Relaxed structures: I41/amd TiO2(101) on Fm-3m Na2O(111)

4 cells of TiO2(101) on 6 of Na2O(111), with [010] along [10-1]; the film is strained by +2.0% and −2.0% in the plane and +0.3% along its normal. The learned potential PET-MAD placed the film on the substrate, for up to three pairs of terminations. DFT then relaxed up to 6 Å on each side of the interface, with the rest of the substrate held and the rest of the film rigid, and the same atoms of each slab alone.

The interface (72 Na, 132 O and 48 Ti atoms), relaxed in r2SCAN+rVV10:
252
Lattice="3.8615 0 0 0 20.065 0 0 0 53.76" pbc="T T F"
Na 1.936 3.339 7.198
Na 0.006 6.683 7.198
Na 1.936 10.027 7.198
Na 0.006 13.372 7.198
Na 1.936 16.716 7.198
Na 0.006 20.06 7.198
O 1.936 1.113 8.02
O 0.005 4.457 8.02
O 1.936 7.802 8.02
O 0.005 11.146 8.02
O 1.936 14.49 8.02
O 0.005 17.834 8.02
Na 0.006 2.228 8.826
Na 1.937 5.572 8.826
Na 0.006 8.916 8.826
Na 1.937 12.261 8.826
Na 0.006 15.605 8.826
Na 1.937 18.949 8.826
Na 1.931 1.112 10.403
Na 0 4.456 10.403
Na 1.931 7.8 10.403
Na 0 11.145 10.403
Na 1.931 14.489 10.403
Na 0 17.833 10.403
O 0.003 2.228 11.183
O 1.934 5.572 11.183
O 0.003 8.917 11.183
O 1.934 12.261 11.183
O 0.003 15.605 11.183
O 1.934 18.949 11.183
Na 0 0 11.971
Na 1.931 3.344 11.971
Na 0 6.688 11.971
Na 1.931 10.033 11.971
Na 0 13.377 11.971
Na 1.931 16.721 11.971
Na 0 2.229 13.547
Na 1.931 5.574 13.547
Na 0 8.918 13.547
Na 1.931 12.262 13.547
Na 0 15.606 13.547
Na 1.931 18.95 13.547
O 0 0 14.335
O 1.931 3.344 14.335
O 0 6.688 14.335
O 1.931 10.033 14.335
O 0 13.377 14.335
O 1.931 16.721 14.335
Na 1.931 1.115 15.123
Na 0 4.459 15.123
Na 1.931 7.803 15.123
Na 0 11.147 15.123
Na 1.931 14.491 15.123
Na 0 17.836 15.123
Na 0 0 16.7
Na 1.931 3.344 16.7
Na 0 6.688 16.7
Na 1.931 10.033 16.7
Na 0 13.377 16.7
Na 1.931 16.721 16.7
O 1.931 1.115 17.488
O 0 4.459 17.488
O 1.931 7.803 17.488
O 0 11.147 17.488
O 1.931 14.491 17.488
O 0 17.836 17.488
Na 0 2.229 18.276
Na 1.931 5.574 18.276
Na 0 8.918 18.276
Na 1.931 12.262 18.276
Na 0 15.606 18.276
Na 1.931 18.95 18.276
Na 3.801 4.396 19.821
Na 1.991 14.43 19.821
Na 1.819 1.181 19.895
Na 1.992 7.819 19.862
Na 0.113 11.214 19.895
Na 3.801 17.851 19.863
O 3.734 2.243 20.645
O 1.948 5.602 20.587
O 2.059 12.276 20.644
O 3.845 15.635 20.588
O 0.134 8.88 20.714
O 1.798 18.912 20.714
Na 0.042 6.568 21.329
Na 1.89 16.601 21.331
Na 3.648 0.045 21.439
Na 2.147 10.079 21.439
Na 1.75 3.499 21.558
Na 0.182 13.532 21.558
Na 0.382 9.006 23.015
Na 1.554 19.041 23.016
Na 3.55 2.251 23.054
Na 2.244 12.286 23.053
O 1.613 3.175 23.785
O 2.343 9.994 23.805
O 0.319 13.207 23.785
O 3.455 20.026 23.806
Na 2.758 5.044 24.332
Na 3.052 15.084 24.335
Na 1.485 1.072 24.699
Na 0.451 11.105 24.695
O 0.869 6.078 25.403
O 1.079 16.111 25.403
Na 2.703 8.713 25.576
Na 3.103 18.742 25.575
Na 0.958 3.71 25.797
Na 0.99 13.74 25.793
O 0.818 8.513 26.652
O 1.127 18.546 26.652
O 2.9 3.442 26.78
O 2.909 13.476 26.781
Ti 0.881 6.648 27.041
Ti 1.066 16.681 27.042
O 1.041 1.407 27.303
O 0.906 11.44 27.303
O 2.828 6.374 27.423
O 2.981 16.406 27.422
Ti 2.974 1.821 27.657
Ti 2.834 11.854 27.657
O 0.924 4.887 28.106
O 2.826 9.924 28.056
O 1.023 14.92 28.106
O 2.982 19.956 28.056
Ti 2.816 4.687 28.314
Ti 0.898 9.491 28.257
Ti 2.996 14.719 28.314
Ti 1.049 19.524 28.257
O 0.94 7.813 29.061
O 1.007 17.846 29.061
O 2.914 2.72 29.164
O 2.895 12.752 29.164
O 1.017 0.015 30.193
O 2.877 4.979 30.204
O 0.93 10.048 30.193
O 2.932 15.012 30.204
Ti 0.957 8.189 30.905
Ti 0.99 18.221 30.905
Ti 2.917 3.17 31.044
Ti 2.887 13.203 31.044
O 0.978 2.863 31.127
O 2.888 7.846 31.092
O 0.969 12.895 31.127
O 2.921 17.879 31.092
O 2.913 1.377 31.742
O 0.958 6.37 31.704
O 2.896 11.409 31.742
O 0.99 16.403 31.704
Ti 0.973 1.054 31.841
Ti 2.904 6.07 31.841
Ti 0.973 11.086 31.841
Ti 2.904 16.102 31.841
O 2.903 4.223 32.566
O 0.972 9.239 32.566
O 2.903 14.255 32.566
O 0.972 19.271 32.566
O 0.976 1.375 33.746
O 2.907 6.392 33.746
O 0.976 11.408 33.746
O 2.907 16.424 33.746
Ti 2.91 4.544 34.469
Ti 0.98 9.56 34.469
Ti 2.91 14.576 34.469
Ti 0.98 19.593 34.469
O 0.973 4.212 34.601
O 2.904 9.228 34.601
O 0.973 14.244 34.601
O 2.904 19.261 34.601
O 2.905 2.756 35.24
O 0.975 7.772 35.24
O 2.905 12.788 35.24
O 0.975 17.804 35.24
Ti 0.973 2.424 35.37
Ti 2.904 7.44 35.37
Ti 0.973 12.457 35.37
Ti 2.904 17.473 35.37
O 0.972 0.577 36.095
O 2.903 5.593 36.095
O 0.972 10.609 36.095
O 2.903 15.626 36.095
O 0.976 2.746 37.275
O 2.907 7.762 37.275
O 0.976 12.778 37.275
O 2.907 17.795 37.275
Ti 0.98 0.898 37.998
Ti 2.91 5.915 37.998
Ti 0.98 10.931 37.998
Ti 2.91 15.947 37.998
O 2.904 0.566 38.13
O 0.973 5.582 38.13
O 2.904 10.598 38.13
O 0.973 15.615 38.13
O 2.905 4.126 38.769
O 0.975 9.142 38.769
O 2.905 14.159 38.769
O 0.975 19.175 38.769
Ti 0.973 3.795 38.899
Ti 2.904 8.811 38.899
Ti 0.973 13.827 38.899
Ti 2.904 18.843 38.899
O 0.972 1.947 39.624
O 2.903 6.963 39.624
O 0.972 11.98 39.624
O 2.903 16.996 39.624
O 0.976 4.117 40.804
O 2.907 9.133 40.804
O 0.976 14.149 40.804
O 2.907 19.165 40.804
Ti 0.98 2.269 41.527
Ti 2.91 7.285 41.527
Ti 0.98 12.301 41.527
Ti 2.91 17.317 41.527
O 2.904 1.937 41.659
O 0.973 6.953 41.659
O 2.904 11.969 41.659
O 0.973 16.985 41.659
O 0.974 0.468 42.258
O 2.905 5.485 42.258
O 0.974 10.501 42.258
O 2.905 15.517 42.258
Ti 2.91 0.113 42.37
Ti 0.979 5.129 42.37
Ti 2.91 10.145 42.37
Ti 0.979 15.162 42.37
O 0.972 3.357 43.163
O 2.902 8.374 43.163
O 0.972 13.39 43.163
O 2.902 18.406 43.163
O 2.903 0.596 44.258
O 0.972 5.612 44.258
O 2.903 10.628 44.258
O 0.972 15.644 44.258
O 2.903 3.425 45.221
Ti 0.971 3.749 45.189
O 0.972 8.442 45.221
Ti 2.901 8.765 45.189
O 2.903 13.458 45.221
Ti 0.971 13.781 45.189
O 0.972 18.474 45.221
Ti 2.901 18.797 45.189
Ti 2.902 1.504 45.777
Ti 0.972 6.521 45.777
Ti 2.902 11.537 45.777
Ti 0.972 16.553 45.777
O 0.973 1.959 45.969
O 2.904 6.975 45.969
O 0.973 11.992 45.969
O 2.904 17.008 45.969
O 0.972 4.91 46.626
O 2.902 9.926 46.626
O 0.972 14.942 46.626
O 2.902 19.958 46.626

The strained slab of I41/amd TiO2(101) alone (96 O and 48 Ti atoms), relaxed in r2SCAN+rVV10:
144
Lattice="3.8615 0 0 0 20.065 0 0 0 33.6" pbc="T T F"
O 2.907 3.43 6.854
O 0.976 8.446 6.854
O 2.907 13.462 6.854
O 0.976 18.479 6.854
O 0.976 1.364 7.519
O 2.906 6.38 7.519
O 0.976 11.396 7.519
O 2.906 16.413 7.519
Ti 2.906 1.827 7.698
Ti 0.975 6.843 7.698
Ti 2.906 11.859 7.698
Ti 0.975 16.875 7.698
Ti 2.907 4.596 8.295
O 0.975 4.916 8.257
Ti 0.977 9.613 8.295
O 2.906 9.932 8.257
Ti 2.907 14.629 8.295
O 0.975 14.949 8.257
Ti 0.977 19.645 8.295
O 2.906 19.965 8.257
O 2.906 2.729 9.224
O 0.975 7.745 9.224
O 2.906 12.761 9.224
O 0.975 17.778 9.224
O 2.908 4.986 10.316
O 0.977 10.002 10.316
O 2.908 15.019 10.316
O 0.977 20.035 10.316
Ti 2.91 3.224 11.112
Ti 0.98 8.24 11.112
Ti 2.91 13.256 11.112
Ti 0.98 18.273 11.112
O 0.977 2.863 11.22
O 2.907 7.879 11.22
O 0.977 12.895 11.22
O 2.907 17.912 11.22
O 2.908 1.383 11.845
O 0.977 6.399 11.845
O 2.908 11.416 11.845
O 0.977 16.432 11.845
Ti 0.977 1.071 11.953
Ti 2.908 6.087 11.953
Ti 0.977 11.103 11.953
Ti 2.908 16.12 11.953
O 2.907 4.24 12.678
O 0.976 9.256 12.678
O 2.907 14.272 12.678
O 0.976 19.288 12.678
O 0.98 1.393 13.859
O 2.911 6.409 13.859
O 0.98 11.425 13.859
O 2.911 16.442 13.859
Ti 2.914 4.561 14.581
Ti 0.984 9.578 14.581
Ti 2.914 14.594 14.581
Ti 0.984 19.61 14.581
O 0.977 4.229 14.713
O 2.908 9.245 14.713
O 0.977 14.261 14.713
O 2.908 19.278 14.713
O 2.909 2.773 15.352
O 0.978 7.789 15.352
O 2.909 12.806 15.352
O 0.978 17.822 15.352
Ti 0.977 2.441 15.482
Ti 2.908 7.458 15.482
Ti 0.977 12.474 15.482
Ti 2.908 17.49 15.482
O 0.976 0.594 16.207
O 2.907 5.61 16.207
O 0.976 10.627 16.207
O 2.907 15.643 16.207
O 0.98 2.763 17.388
O 2.911 7.78 17.388
O 0.98 12.796 17.388
O 2.911 17.812 17.388
Ti 0.984 0.916 18.11
Ti 2.914 5.932 18.11
Ti 0.984 10.948 18.11
Ti 2.914 15.964 18.11
O 2.908 0.583 18.242
O 0.977 5.599 18.242
O 2.908 10.616 18.242
O 0.977 15.632 18.242
O 2.909 4.144 18.881
O 0.978 9.16 18.881
O 2.909 14.176 18.881
O 0.978 19.192 18.881
Ti 0.977 3.812 19.011
Ti 2.908 8.828 19.011
Ti 0.977 13.844 19.011
Ti 2.908 18.861 19.011
O 0.976 1.964 19.736
O 2.907 6.981 19.736
O 0.976 11.997 19.736
O 2.907 17.013 19.736
O 0.98 4.134 20.917
O 2.911 9.15 20.917
O 0.98 14.166 20.917
O 2.911 19.183 20.917
Ti 0.984 2.286 21.639
Ti 2.914 7.302 21.639
Ti 0.984 12.319 21.639
Ti 2.914 17.335 21.639
O 2.908 1.954 21.771
O 0.977 6.97 21.771
O 2.908 11.986 21.771
O 0.977 17.003 21.771
O 0.978 0.486 22.37
O 2.908 5.502 22.37
O 0.978 10.518 22.37
O 2.908 15.534 22.37
Ti 2.914 0.13 22.483
Ti 0.983 5.146 22.483
Ti 2.914 10.163 22.483
Ti 0.983 15.179 22.483
O 0.976 3.375 23.275
O 2.906 8.391 23.275
O 0.976 13.407 23.275
O 2.906 18.423 23.275
O 2.907 0.613 24.37
O 0.976 5.629 24.37
O 2.907 10.645 24.37
O 0.976 15.662 24.37
O 2.907 3.443 25.333
Ti 0.975 3.766 25.301
O 0.976 8.459 25.333
Ti 2.905 8.782 25.301
O 2.907 13.475 25.333
Ti 0.975 13.799 25.301
O 0.976 18.491 25.333
Ti 2.905 18.815 25.301
Ti 2.906 1.522 25.889
Ti 0.976 6.538 25.889
Ti 2.906 11.554 25.889
Ti 0.976 16.57 25.889
O 0.977 1.976 26.081
O 2.908 6.993 26.081
O 0.977 12.009 26.081
O 2.908 17.025 26.081
O 0.975 4.927 26.738
O 2.906 9.943 26.738
O 0.975 14.959 26.738
O 2.906 19.976 26.738
